Relaxed crystal structures

Sr4O3(O2) (R-3m), relaxed in r2SCAN:
{"group": "R-3m", "cell": {"a": 10.744, "c": 5.194}, "sites": [["Sr", "9e", 0.5, 0, 0], ["Sr", "3b", 0, 0, 0.5], ["O", "9d", 0.5, 0, 0.5], ["O", "6c", 0, 0, 0.1247]]}

Sr4O3(O2) (R-3m), relaxed in r2SCAN:
{"group": "R-3m", "cell": {"a": 7.604, "c": 9.327}, "sites": [["Sr", "9d", 0.5, 0, 0.5], ["Sr", "3b", 0, 0, 0.5], ["O", "9e", 0.5, 0, 0], ["O", "6c", 0, 0, 0.0777]]}

Sr3TeO6 (R-3), relaxed in r2SCAN:
{"group": "R-3", "cell": {"a": 6.047, "c": 14.208}, "sites": [["Sr", "3a", 0, 0, 0], ["Sr", "6c", 0, 0, 0.2613], ["Te", "3b", 0, 0, 0.5], ["O", "18f", 0.0506, 0.4372, 0.2457]]}

SrTeO3 (P21/m), relaxed in r2SCAN:
{"group": "P2_1/m", "cell": {"a": 4.362, "b": 5.755, "c": 7.061, "beta": 110.91}, "sites": [["Sr", "2e", 0.3417, 0.25, 0.6755], ["Te", "2e", 0.0687, 0.25, 0.1456], ["O", "2e", 0.4784, 0.25, 0.1101], ["O", "4f", 0.1525, 0.0072, 0.3336]]}
